Relaxed structures from a DFT study of HfCl4 adsorbed on a free monolayer of MoS2

They can include metastable forms and reference structures, such as a clean host or a free molecule. Learned potentials proposed many of the starting structures, and made any amorphous part.

A slab (Cl4HfMo16S32), relaxed in r2SCAN+rVV10 with the first atom held:
53
Lattice="12.6927 0 0 -6.3464 10.9922 0 0 0 24" pbc="T T F"
S 1.587 0.916 5
S 4.758 0.917 5.002
S 7.929 0.917 5
S 11.104 0.916 4.997
S -0.002 3.665 4.996
S 3.173 3.665 5
S 6.342 3.665 5.001
S 9.516 3.666 4.997
S -1.59 6.414 4.997
S 1.585 6.414 4.997
S 4.758 6.414 5.002
S 7.929 6.414 4.999
S -3.176 9.163 5.001
S -0.003 9.164 5
S 3.171 9.162 5.001
S 6.344 9.162 5.002
Mo -0.002 1.834 6.552
Mo 3.171 1.833 6.557
Mo 6.344 1.834 6.557
Mo 9.517 1.834 6.552
Mo -1.589 4.582 6.552
Mo 1.584 4.581 6.552
Mo 4.757 4.582 6.557
Mo 7.93 4.581 6.553
Mo -3.175 7.33 6.553
Mo -0.003 7.33 6.552
Mo 3.17 7.329 6.556
Mo 6.344 7.33 6.557
Mo -4.762 10.078 6.557
Mo -1.589 10.078 6.557
Mo 1.584 10.078 6.556
Mo 4.758 10.079 6.556
S 1.583 0.918 8.111
S 4.758 0.918 8.113
S 7.933 0.918 8.112
S 11.104 0.922 8.106
S -0.003 3.666 8.107
S 3.169 3.667 8.111
S 6.345 3.667 8.112
S 9.518 3.666 8.108
S -1.589 6.413 8.108
S 1.581 6.412 8.106
S 4.756 6.414 8.112
S 7.934 6.412 8.108
S -3.176 9.16 8.112
S -0.002 9.16 8.112
S 3.171 9.162 8.111
S 6.343 9.162 8.112
Cl 2.818 7.191 11.389
Cl 6.595 7.162 11.392
Cl 4.731 10.447 11.388
Hf 4.714 8.267 12.128
Cl 4.71 8.271 14.427

A slab (Cl4HfMo16S32), relaxed in r2SCAN+rVV10 with the first atom held:
53
Lattice="12.6927 0 0 -6.3464 10.9922 0 0 0 24" pbc="T T F"
S 1.587 0.916 5
S 4.76 0.917 4.993
S 7.937 0.917 4.994
S 11.109 0.916 5
S 0.002 3.664 5.002
S 3.174 3.665 5
S 6.348 3.666 4.995
S 9.522 3.665 5
S -1.585 6.411 4.999
S 1.589 6.411 5
S 4.762 6.412 4.999
S 7.934 6.412 4.999
S -3.173 9.159 4.995
S 0.002 9.158 4.993
S 3.176 9.159 4.995
S 6.348 9.159 5
Mo 6.348 1.831 6.548
Mo -1.584 10.077 6.547
Mo 1.588 10.077 6.547
Mo 0.002 1.831 6.557
Mo 3.175 1.832 6.553
Mo 9.521 1.832 6.554
Mo -1.585 4.58 6.556
Mo 1.589 4.58 6.556
Mo 4.762 4.579 6.553
Mo 7.934 4.579 6.554
Mo -3.171 7.329 6.553
Mo 0.002 7.328 6.553
Mo 3.175 7.329 6.554
Mo 6.348 7.328 6.556
Mo -4.757 10.076 6.554
Mo 4.761 10.076 6.553
S 1.59 0.915 8.111
S 4.764 0.915 8.105
S 7.933 0.915 8.105
S 11.106 0.915 8.111
S 0.002 3.664 8.112
S 3.177 3.663 8.111
S 6.348 3.658 8.105
S 9.52 3.663 8.111
S -1.585 6.414 8.111
S 1.589 6.414 8.111
S 4.76 6.411 8.109
S 7.937 6.412 8.109
S -3.166 9.163 8.104
S 0.002 9.162 8.105
S 3.17 9.163 8.104
S 6.348 9.162 8.109
Cl 6.418 5.172 11.394
Cl 4.446 8.39 11.394
Cl -4.475 8.488 11.395
Hf 6.36 7.35 12.14
Cl 6.361 7.35 14.439
